Relaxed structures: I41/amd Sn(100) on Im-3m Fe(100)

4 cells of Sn(100) on 9 of Fe(100), with [001] along [02-1]; the film is strained by +2.2% and −3.5% in the plane and +1.0% along its normal. The learned potential PET-MAD placed the film on the substrate, for up to three pairs of terminations. DFT then relaxed up to 6 Å on each side of the interface, with the rest of the substrate held and the rest of the film rigid, and the same atoms of each slab alone.

The interface (Fe81Sn32), relaxed in r2SCAN+rVV10:
113
Lattice="2.855 5.7099 0 -11.4198 2.855 0 0 0 35.84" pbc="T T F"
Fe 0 0 6.816
Fe -8.565 2.855 6.816
Fe -5.71 2.855 6.816
Fe -2.855 2.855 6.816
Fe 0 2.855 6.816
Fe -8.565 5.71 6.816
Fe -5.71 5.71 6.816
Fe -2.855 5.71 6.816
Fe 0 5.71 6.816
Fe -4.282 1.427 8.243
Fe -1.427 1.427 8.243
Fe -9.992 4.282 8.243
Fe -7.137 4.282 8.243
Fe -4.282 4.282 8.243
Fe -1.427 4.282 8.243
Fe 1.427 4.282 8.243
Fe -7.137 7.137 8.243
Fe -4.282 7.137 8.243
Fe 0 0 9.671
Fe -8.565 2.855 9.671
Fe -5.71 2.855 9.671
Fe -2.855 2.855 9.671
Fe 0 2.855 9.671
Fe -8.565 5.71 9.671
Fe -5.71 5.71 9.671
Fe -2.855 5.71 9.671
Fe 0 5.71 9.671
Fe -4.282 1.427 11.098
Fe -1.427 1.427 11.098
Fe -9.992 4.282 11.098
Fe -7.137 4.282 11.098
Fe -4.282 4.282 11.098
Fe -1.427 4.282 11.098
Fe 1.427 4.282 11.098
Fe -7.137 7.137 11.098
Fe -4.282 7.137 11.098
Fe 0 0 12.525
Fe -8.565 2.855 12.525
Fe -5.71 2.855 12.525
Fe -2.855 2.855 12.525
Fe 0 2.855 12.525
Fe -8.565 5.71 12.525
Fe -5.71 5.71 12.525
Fe -2.855 5.71 12.525
Fe 0 5.71 12.525
Fe -4.27 1.423 13.931
Fe -7.153 4.29 13.942
Fe -4.282 4.282 13.928
Fe -1.412 4.275 13.942
Fe -4.295 7.141 13.931
Fe -1.412 1.418 13.952
Fe -9.997 4.287 13.956
Fe 1.432 4.277 13.956
Fe -7.153 7.147 13.952
Fe -5.72 2.853 15.334
Fe -2.845 5.712 15.334
Fe 0 0 15.418
Fe -2.823 2.85 15.358
Fe 0.01 2.847 15.416
Fe -8.584 2.864 15.387
Fe -8.575 5.717 15.416
Fe -5.742 5.715 15.358
Fe 0.019 5.701 15.387
Fe -4.276 1.428 16.732
Fe -4.283 4.283 16.7
Fe -4.29 7.137 16.731
Fe -7.115 4.265 16.808
Fe -1.45 4.3 16.808
Fe -1.443 1.428 16.864
Fe -9.973 4.27 16.88
Fe 1.408 4.295 16.88
Fe -7.122 7.137 16.864
Fe -0.001 0 18.233
Fe -5.592 2.785 18.183
Fe -3.038 2.946 18.209
Fe -0.067 2.888 18.206
Fe -5.527 5.618 18.21
Fe -8.497 5.676 18.206
Fe -2.974 5.781 18.183
Fe -8.398 2.777 18.252
Fe -0.165 5.787 18.252
Sn -9.771 4.262 20.04
Sn 1.206 4.302 20.041
Sn -1.358 1.498 20.061
Sn -6.698 4.152 20.097
Sn -1.867 4.412 20.096
Sn -7.207 7.067 20.059
Sn -4.275 1.709 20.217
Sn -4.29 6.855 20.219
Sn -1.042 1.242 23.033
Sn -6.122 4.122 23.03
Sn 0.604 4.136 23.029
Sn -9.169 4.429 23.028
Sn -2.443 4.444 23.028
Sn -7.523 7.324 23.032
Sn -4.074 1.832 23.105
Sn -4.49 6.734 23.106
Sn -4.196 1.173 26.055
Sn -0.797 1.679 26.06
Sn -9.192 4.028 26.055
Sn -2.769 4.028 26.055
Sn -5.793 4.534 26.06
Sn 0.631 4.534 26.06
Sn -7.765 6.883 26.055
Sn -4.366 7.388 26.06
Sn -0.948 1.251 29.014
Sn -4.053 1.613 29.006
Sn -5.944 4.106 29.014
Sn 0.48 4.106 29.014
Sn -9.05 4.468 29.006
Sn -2.626 4.468 29.006
Sn -4.516 6.961 29.014
Sn -7.622 7.323 29.006

The strained slab of I41/amd Sn(100) alone (Sn32), relaxed in r2SCAN+rVV10:
32
Lattice="2.855 5.7099 0 -11.4198 2.855 0 0 0 22.4" pbc="T T F"
Sn -4.129 1.302 6.736
Sn -0.862 1.562 6.74
Sn -9.125 4.158 6.737
Sn -2.701 4.157 6.737
Sn -5.857 4.417 6.74
Sn 0.566 4.418 6.742
Sn -7.697 7.012 6.737
Sn -4.43 7.272 6.741
Sn -0.926 1.297 9.683
Sn -4.066 1.562 9.679
Sn -5.921 4.152 9.683
Sn 0.501 4.152 9.684
Sn -9.063 4.416 9.68
Sn -2.639 4.417 9.68
Sn -4.495 7.008 9.684
Sn -7.635 7.271 9.68
Sn -4.192 1.176 12.674
Sn -0.793 1.681 12.679
Sn -9.188 4.031 12.674
Sn -2.765 4.031 12.674
Sn -5.789 4.536 12.679
Sn 0.635 4.536 12.679
Sn -7.761 6.886 12.674
Sn -4.362 7.391 12.679
Sn -0.944 1.254 15.633
Sn -4.05 1.616 15.625
Sn -5.94 4.109 15.633
Sn 0.483 4.109 15.633
Sn -9.046 4.471 15.625
Sn -2.622 4.471 15.625
Sn -4.513 6.964 15.633
Sn -7.618 7.326 15.625
